Relaxed structures from a DFT study of B on Si's site in Si2N2O (Cmc21)

They can include metastable forms, forms that only their symmetry keeps from distorting, and reference structures, such as a clean host or a free molecule. Many lattices were held, and may come from another functional. Learned potentials proposed many of the starting structures, and made any amorphous part.

A supercell with the defect (1 B, 32 N, 16 O and 31 Si atoms, charge -1), relaxed in HSE06:
80
Lattice="8.8847 5.501 0 4.4423 -8.2515 4.8559 4.4423 2.7505 -9.7118" pbc="T T T"
Si 7.473 -0.818 -7.285
Si 6.027 1.91 -7.285
Si 11.754 1.866 -7.276
Si 10.455 4.657 -7.282
O 4.444 1.614 -7.054
O 8.872 4.374 -7.063
N 10.866 0.59 -6.569
N 6.953 0.673 -6.526
N 6.392 3.43 -6.533
N 11.347 3.394 -6.53
N 15.397 3.434 -6.522
N 10.847 6.162 -6.521
Si 6.049 -1.921 -4.87
Si 11.71 -1.898 -4.922
Si 7.318 0.827 -4.852
Si 10.459 0.791 -4.921
Si 5.995 3.572 -4.86
Si 11.759 3.553 -4.872
Si 10.469 6.315 -4.852
Si 16.188 0.819 -4.844
O 13.344 3.873 -4.682
O 8.879 -4.387 -4.603
O 13.301 -1.622 -4.642
O 8.891 1.144 -4.63
N 6.406 -3.424 -4.086
N 11.358 -3.416 -4.121
N 6.926 -0.673 -4.075
N 10.823 -0.68 -4.093
N 15.791 -0.679 -4.079
N 11.373 2.05 -4.12
N 6.385 2.068 -4.095
N 10.857 4.809 -4.101
Si 6.017 -3.574 -2.41
Si 11.739 -3.567 -2.45
Si 7.293 -0.829 -2.4
Si 10.45 -0.816 -2.431
Si 16.19 -0.82 -2.405
Si 5.987 1.928 -2.42
Si 11.745 1.921 -2.447
Si 10.468 4.683 -2.431
O 8.875 -1.121 -2.172
O 13.321 1.617 -2.208
O 4.406 1.66 -2.181
O 8.888 4.361 -2.21
N 11.357 -2.071 -1.672
N 1.941 0.693 -1.676
N 6.906 0.682 -1.657
N 10.841 0.683 -1.665
N 6.399 3.428 -1.661
N 11.375 3.429 -1.676
N 6.912 -4.823 -1.636
N 6.403 -2.088 -1.628
Si 2.89 -1.926 -0.004
Si 11.748 -1.934 -0.004
Si 1.571 0.824 -0.005
Si 7.317 0.82 0.011
Si 10.48 0.838 0.011
Si 5.993 3.574 0.007
Si 7.265 -4.646 0.062
Si 6.026 -1.966 0.069
O 8.868 -4.37 0.233
O 4.452 -1.576 0.226
O 13.327 -1.647 0.226
O 8.897 1.153 0.231
N 6.921 -6.189 0.756
N 11.358 -3.434 0.759
N 1.957 -0.685 0.752
N 6.959 -0.688 0.762
N 10.854 -0.676 0.759
N 6.394 2.069 0.762
N 11.423 2.067 0.761
N 6.382 -3.431 0.876
Si 7.258 -6.25 2.437
Si 11.751 -3.581 2.429
B 6.044 -3.545 2.428
Si 10.494 -0.803 2.436
O 4.597 -3.798 2.637
O 8.916 -1.077 2.683
N 6.866 -4.734 3.133
N 11.378 -2.077 3.193

A supercell with the defect (1 B, 32 N, 16 O and 31 Si atoms, charge -1), relaxed in PBEsol:
80
Lattice="8.8847 5.501 0 4.4423 -8.2515 4.8559 4.4423 2.7505 -9.7118" pbc="T T T"
Si 7.483 -0.823 -7.291
Si 6.02 1.902 -7.29
Si 11.763 1.855 -7.281
Si 10.447 4.648 -7.287
O 4.443 1.56 -7.023
O 8.869 4.319 -7.03
N 10.846 0.586 -6.585
N 6.977 0.679 -6.539
N 6.361 3.436 -6.548
N 11.371 3.395 -6.545
N 15.381 3.44 -6.535
N 10.818 6.167 -6.535
Si 6.045 -1.913 -4.876
Si 11.713 -1.89 -4.929
Si 7.324 0.835 -4.857
Si 10.452 0.798 -4.929
Si 5.989 3.58 -4.865
Si 11.765 3.559 -4.879
Si 10.464 6.322 -4.856
Si 16.195 0.827 -4.848
O 13.344 3.927 -4.659
O 8.879 -4.332 -4.567
O 13.298 -1.567 -4.612
O 8.893 1.202 -4.607
N 6.376 -3.429 -4.099
N 11.387 -3.42 -4.137
N 6.956 -0.678 -4.087
N 10.789 -0.686 -4.106
N 15.818 -0.685 -4.091
N 11.4 2.041 -4.135
N 6.355 2.062 -4.108
N 10.829 4.801 -4.115
Si 11.744 -3.574 -2.455
Si 11.751 1.912 -2.452
Si 6.008 -3.584 -2.415
Si 7.297 -0.838 -2.401
Si 10.44 -0.823 -2.434
Si 16.196 -0.828 -2.408
Si 5.979 1.921 -2.424
Si 10.463 4.675 -2.436
O 13.32 1.555 -2.178
O 8.891 4.302 -2.178
O 8.873 -1.176 -2.136
O 4.403 1.612 -2.144
N 11.386 -2.064 -1.686
N 1.91 0.7 -1.69
N 6.932 0.688 -1.67
N 10.807 0.691 -1.679
N 6.372 3.435 -1.674
N 11.409 3.435 -1.691
N 6.94 -4.817 -1.647
N 6.369 -2.083 -1.64
Si 2.898 -1.917 -0.009
Si 11.756 -1.926 -0.009
Si 1.563 0.831 -0.009
Si 7.322 0.826 0.008
Si 10.472 0.847 0.008
Si 5.985 3.582 0.003
Si 7.27 -4.637 0.059
Si 6.018 -1.961 0.067
O 8.869 -4.313 0.265
O 13.329 -1.592 0.259
O 4.452 -1.518 0.262
O 8.896 1.207 0.264
N 6.955 -6.196 0.742
N 11.389 -3.442 0.745
N 1.928 -0.692 0.737
N 6.991 -0.698 0.748
N 10.825 -0.681 0.744
N 6.362 2.061 0.747
N 11.451 2.062 0.747
N 6.353 -3.438 0.871
Si 7.264 -6.255 2.434
B 6.041 -3.552 2.424
Si 11.761 -3.59 2.424
Si 10.493 -0.81 2.432
O 4.606 -3.839 2.662
O 8.921 -1.123 2.719
N 6.888 -4.724 3.116
N 11.412 -2.072 3.179

A supercell with the defect (1 B, 32 N, 16 O and 31 Si atoms, charge -1), relaxed in RPBE:
80
Lattice="8.8847 5.501 0 4.4423 -8.2515 4.8559 4.4423 2.7505 -9.7118" pbc="T T T"
Si 7.484 -0.833 -7.293
Si 11.768 1.846 -7.282
Si 6.012 1.895 -7.292
Si 10.441 4.639 -7.288
O 4.443 1.509 -7.006
O 8.869 4.266 -7.012
N 10.82 0.592 -6.591
N 6.335 3.441 -6.557
N 11.397 3.401 -6.555
N 7 0.685 -6.548
N 15.353 3.443 -6.544
N 10.791 6.172 -6.544
Si 6.038 -1.904 -4.876
Si 11.721 -1.881 -4.93
Si 7.33 0.845 -4.859
Si 10.445 0.807 -4.929
Si 5.984 3.59 -4.866
Si 11.77 3.568 -4.879
Si 10.457 6.333 -4.857
Si 16.203 0.837 -4.849
O 13.3 -1.514 -4.595
O 8.892 1.253 -4.593
O 13.343 3.979 -4.64
O 8.879 -4.277 -4.549
N 6.349 -3.434 -4.108
N 11.415 -3.426 -4.145
N 6.981 -0.682 -4.096
N 10.762 -0.691 -4.115
N 15.846 -0.689 -4.101
N 11.425 2.038 -4.142
N 6.331 2.058 -4.117
N 10.802 4.798 -4.124
Si 11.751 -3.583 -2.456
Si 11.756 1.902 -2.452
Si 6.001 -3.594 -2.416
Si 7.303 -0.848 -2.403
Si 10.433 -0.833 -2.436
Si 16.202 -0.836 -2.41
Si 5.974 1.912 -2.425
Si 10.458 4.666 -2.437
O 13.319 1.499 -2.161
O 8.893 4.249 -2.159
O 8.873 -1.231 -2.121
O 4.404 1.56 -2.127
N 6.966 -4.812 -1.656
N 6.339 -2.078 -1.65
N 11.413 -2.059 -1.695
N 1.884 0.704 -1.699
N 6.959 0.692 -1.679
N 10.778 0.696 -1.688
N 6.347 3.44 -1.683
N 11.438 3.441 -1.701
Si 2.904 -1.907 -0.01
Si 11.763 -1.916 -0.01
Si 1.558 0.842 -0.011
Si 7.328 0.835 0.007
Si 10.464 0.856 0.006
Si 5.98 3.592 0.001
Si 7.278 -4.628 0.058
Si 6.011 -1.951 0.065
O 8.871 -4.259 0.282
O 4.451 -1.469 0.281
O 13.329 -1.536 0.277
O 8.894 1.257 0.284
N 6.983 -6.2 0.732
N 11.418 -3.446 0.736
N 1.901 -0.696 0.727
N 7.016 -0.703 0.739
N 10.798 -0.686 0.735
N 6.337 2.057 0.739
N 11.473 2.059 0.736
N 6.328 -3.442 0.858
Si 7.272 -6.265 2.432
B 6.034 -3.562 2.421
Si 11.769 -3.599 2.423
Si 10.487 -0.821 2.43
O 4.601 -3.893 2.68
O 8.922 -1.181 2.735
N 6.916 -4.723 3.108
N 11.441 -2.068 3.17

A supercell with the defect (1 B, 32 N, 16 O and 31 Si atoms, charge -1), relaxed in r2SCAN:
80
Lattice="8.8847 5.501 0 4.4423 -8.2515 4.8559 4.4423 2.7505 -9.7118" pbc="T T T"
Si 7.472 -0.821 -7.287
Si 6.026 1.909 -7.286
Si 11.756 1.864 -7.278
Si 10.454 4.656 -7.283
O 4.445 1.598 -7.041
O 8.873 4.356 -7.049
N 10.855 0.595 -6.572
N 6.963 0.677 -6.531
N 6.382 3.434 -6.538
N 11.359 3.398 -6.536
N 15.384 3.437 -6.527
N 10.837 6.166 -6.526
Si 6.046 -1.92 -4.871
Si 11.713 -1.896 -4.922
Si 7.319 0.828 -4.854
Si 10.456 0.792 -4.922
Si 5.995 3.575 -4.862
Si 11.76 3.555 -4.874
Si 10.468 6.319 -4.853
Si 16.192 0.822 -4.846
O 13.342 3.89 -4.671
O 8.88 -4.365 -4.592
O 13.303 -1.601 -4.63
O 8.89 1.162 -4.621
N 6.394 -3.428 -4.09
N 11.372 -3.419 -4.125
N 6.936 -0.677 -4.081
N 10.81 -0.684 -4.097
N 15.806 -0.682 -4.084
N 11.381 2.046 -4.124
N 6.374 2.065 -4.099
N 10.846 4.806 -4.105
Si 11.743 -3.569 -2.45
Si 6.013 -3.578 -2.412
Si 7.293 -0.832 -2.402
Si 10.446 -0.819 -2.433
Si 16.194 -0.822 -2.407
Si 5.985 1.926 -2.422
Si 11.745 1.918 -2.448
Si 10.467 4.681 -2.433
O 8.873 -1.142 -2.162
O 4.406 1.641 -2.169
O 13.32 1.594 -2.198
O 8.89 4.342 -2.197
N 11.369 -2.067 -1.677
N 1.93 0.696 -1.68
N 6.917 0.684 -1.662
N 10.826 0.686 -1.67
N 6.389 3.432 -1.666
N 11.388 3.432 -1.681
N 6.924 -4.819 -1.642
N 6.387 -2.084 -1.635
Si 2.891 -1.923 -0.005
Si 11.751 -1.931 -0.006
Si 1.57 0.827 -0.006
Si 7.317 0.821 0.01
Si 10.476 0.84 0.01
Si 5.993 3.577 0.006
Si 7.268 -4.643 0.06
Si 6.022 -1.963 0.066
O 8.87 -4.35 0.242
O 4.45 -1.556 0.24
O 13.328 -1.626 0.236
O 8.896 1.17 0.242
N 1.945 -0.688 0.747
N 6.934 -6.191 0.751
N 11.372 -3.437 0.754
N 6.969 -0.692 0.757
N 10.843 -0.679 0.754
N 6.382 2.065 0.757
N 11.432 2.065 0.756
N 6.371 -3.434 0.868
Si 7.262 -6.253 2.435
Si 11.755 -3.583 2.428
B 6.041 -3.548 2.426
Si 10.492 -0.806 2.435
O 4.595 -3.819 2.647
O 8.916 -1.096 2.693
N 6.879 -4.733 3.13
N 11.391 -2.074 3.188
